Relaxed structures: Pm-3m NiAl(110) on Cmc21 Ag5SbS4(010)

6 cells of NiAl(110) on 1 of Ag5SbS4(010), with [1-10] along [100]; the film is strained by +0.1% and −3.6% in the plane and +0.4% along its normal. The learned potential PET-MAD placed the film on the substrate, for up to three pairs of terminations. DFT then relaxed up to 6 Å on each side of the interface, with the rest of the substrate held and the rest of the film rigid, and the same atoms of each slab alone.

The interface (40 Ag, 36 Al, 36 Ni, 32 S and 8 Sb atoms), relaxed in r2SCAN+rVV10:
152
Lattice="7.7867 0 0 0 8.5809 0 0 0 50.4" pbc="T T F"
S 1.813 5.192 7.305
S 5.956 5.189 7.318
Sb 7.779 3.807 8.051
Ag 3.875 4.402 8.512
Ag 1.422 7.134 8.75
Ag 6.361 7.132 8.754
Ag 2.388 1.204 9.89
Ag 5.392 1.193 9.889
S 3.89 7.453 9.898
S 7.785 0.291 9.955
S 7.784 4.599 10.456
S 3.894 3.061 10.594
Ag 2.436 5.645 10.995
Ag 5.348 5.655 11.002
Ag 1.413 3.012 11.863
Ag 6.367 3.009 11.855
Sb 7.786 7.984 12.34
Ag 3.892 8.3 12.257
S 1.805 0.867 13.14
S 5.982 0.867 13.14
S 2.088 5.157 13.535
S 5.699 5.157 13.535
Sb 3.893 3.683 14.307
Ag 0 4.242 14.634
Ag 2.474 7.235 14.895
Ag 5.313 7.235 14.895
Ag 1.484 1.396 15.654
Ag 6.303 1.396 15.654
S 0 7.349 16.026
S 3.893 0.312 16.228
S 3.893 4.603 16.607
S 0 3.059 16.809
Ag 1.484 5.687 17.181
Ag 6.303 5.687 17.181
Ag 2.474 2.945 17.94
Ag 5.313 2.945 17.94
Ag 0 8.533 18.2
Sb 3.893 7.973 18.527
S 2.088 0.867 19.299
S 5.699 0.867 19.299
S 1.805 5.157 19.695
S 5.982 5.157 19.695
Sb 0 3.683 20.467
Ag 3.893 4.242 20.794
Ag 1.42 7.235 21.054
Ag 6.367 7.235 21.054
Ag 2.409 1.396 21.813
Ag 5.377 1.396 21.813
S 3.893 7.349 22.185
S 0 0.312 22.387
S 0 4.603 22.766
S 3.893 3.059 22.968
Ag 2.409 5.687 23.341
Ag 5.377 5.687 23.341
Ag 1.42 2.945 24.099
Ag 6.367 2.945 24.099
Ag 3.893 8.533 24.36
Sb 0 7.973 24.687
S 1.805 0.867 25.459
S 5.982 0.867 25.459
S 2.088 5.157 25.854
S 5.699 5.157 25.854
Sb 3.903 3.606 26.522
Ag 7.786 3.689 26.471
Ag 5.181 7.375 26.872
Ag 2.241 7.156 27.315
Ag 1.58 1.195 28.147
Ag 5.913 1.575 28.344
S 7.48 7.798 28.407
S 3.88 0.109 28.637
Ag -0.001 5.447 28.652
S 0.09 3.059 28.966
S 4.033 3.913 29.008
Ag 4.312 6.331 29.291
Ag 1.964 3.902 30.653
Ag 6.063 4.189 30.724
Ag 6.6 7.067 30.72
Sb 1.961 6.713 30.819
S 2.107 1.231 31.342
S 6.009 1.201 31.334
Al 0.213 1.208 32.828
Al 4.093 1.203 32.813
Al 4.169 6.866 32.828
Al 0.201 4.119 32.853
Al 4.126 4.107 32.853
Ni 2.194 8.183 32.92
Ni 6.058 2.721 32.994
Ni 2.17 2.75 33.029
Ni 2.181 5.48 33.028
Al 0.177 6.879 32.991
Ni 6.05 8.291 33.025
Ni 6.053 5.491 33.056
Al 2.165 1.198 34.948
Ni 0.22 2.624 34.895
Ni 4.102 2.62 34.891
Ni 0.22 8.391 34.917
Ni 4.103 8.364 34.898
Al 6.049 1.212 34.97
Al 2.164 4.068 35.009
Al 6.051 4.059 34.991
Ni 0.209 5.473 34.992
Ni 4.11 5.495 34.964
Al 2.162 6.922 34.989
Al 6.053 6.925 35.003
Al 0.214 1.21 36.981
Al 4.107 1.206 36.975
Ni 2.164 2.622 36.991
Ni 6.052 2.628 36.995
Al 0.216 4.048 36.995
Al 4.107 4.052 36.987
Ni 2.161 5.496 36.999
Ni 6.053 5.492 37.003
Al 0.215 6.938 36.992
Al 4.106 6.938 36.988
Ni 2.158 8.373 36.98
Ni 6.052 8.367 36.995
Al 2.162 1.206 39.033
Al 6.055 1.206 39.033
Ni 0.215 2.636 39.039
Ni 4.109 2.636 39.039
Al 2.162 4.066 39.033
Al 6.055 4.066 39.033
Ni 0.215 5.496 39.039
Ni 4.109 5.496 39.039
Al 2.162 6.927 39.033
Al 6.055 6.927 39.033
Ni 0.215 8.356 39.039
Ni 4.109 8.356 39.039
Ni 2.162 2.636 41.017
Ni 6.055 2.636 41.017
Ni 2.162 5.496 41.017
Ni 6.055 5.496 41.017
Ni 2.162 8.356 41.017
Ni 6.055 8.356 41.017
Al 0.215 1.206 41.068
Al 4.108 1.206 41.068
Al 0.215 4.067 41.068
Al 4.108 4.067 41.068
Al 0.215 6.927 41.068
Al 4.108 6.927 41.068
Ni 0.213 2.636 42.993
Ni 4.107 2.636 42.993
Ni 0.213 5.497 42.993
Ni 4.107 5.497 42.993
Ni 0.213 8.357 42.993
Ni 4.107 8.357 42.993
Al 2.161 1.207 43.17
Al 6.054 1.207 43.17
Al 2.161 4.067 43.17
Al 6.054 4.067 43.17
Al 2.161 6.928 43.17
Al 6.054 6.928 43.17

The strained slab of Pm-3m NiAl(110) alone (36 Al and 36 Ni atoms), relaxed in r2SCAN+rVV10:
72
Lattice="7.7867 0 0 0 8.5809 0 0 0 24" pbc="T T F"
Al 0.216 1.201 6.794
Al 4.109 1.201 6.794
Al 0.216 4.061 6.794
Al 4.109 4.061 6.794
Al 0.216 6.921 6.794
Al 4.109 6.921 6.794
Ni 2.163 2.631 7.035
Ni 6.056 2.631 7.035
Ni 2.163 5.491 7.035
Ni 6.056 5.491 7.035
Ni 2.163 8.351 7.035
Ni 6.056 8.351 7.035
Al 2.163 1.201 8.939
Al 6.056 1.201 8.939
Al 2.163 4.061 8.939
Al 6.056 4.061 8.939
Al 2.163 6.921 8.939
Al 6.056 6.921 8.939
Ni 0.216 2.631 8.959
Ni 4.109 2.631 8.959
Ni 0.216 5.491 8.959
Ni 4.109 5.491 8.959
Ni 0.216 8.351 8.959
Ni 4.109 8.351 8.959
Al 0.216 1.201 10.976
Al 4.11 1.201 10.976
Ni 2.163 2.631 10.954
Ni 6.056 2.631 10.954
Al 0.216 4.061 10.976
Al 4.11 4.061 10.976
Ni 2.163 5.491 10.954
Ni 6.056 5.491 10.954
Al 0.216 6.921 10.976
Al 4.11 6.921 10.976
Ni 2.163 8.351 10.954
Ni 6.056 8.351 10.954
Al 2.163 1.201 13.007
Al 6.056 1.201 13.007
Ni 0.217 2.631 13.013
Ni 4.11 2.631 13.013
Al 2.163 4.061 13.007
Al 6.056 4.061 13.007
Ni 0.217 5.491 13.013
Ni 4.11 5.491 13.013
Al 2.163 6.922 13.007
Al 6.056 6.922 13.007
Ni 0.217 8.351 13.013
Ni 4.11 8.351 13.013
Al 0.216 1.201 15.042
Al 4.109 1.201 15.042
Ni 2.163 2.631 14.991
Ni 6.056 2.631 14.991
Al 0.216 4.061 15.042
Al 4.109 4.061 15.042
Ni 2.163 5.491 14.991
Ni 6.056 5.491 14.991
Al 0.216 6.922 15.042
Al 4.109 6.922 15.042
Ni 2.163 8.351 14.991
Ni 6.056 8.351 14.991
Ni 0.215 2.631 16.966
Ni 4.108 2.631 16.966
Ni 0.215 5.492 16.966
Ni 4.108 5.492 16.966
Ni 0.215 8.352 16.966
Ni 4.108 8.352 16.966
Al 2.162 1.202 17.144
Al 6.055 1.202 17.144
Al 2.162 4.062 17.144
Al 6.055 4.062 17.144
Al 2.162 6.923 17.144
Al 6.055 6.923 17.144
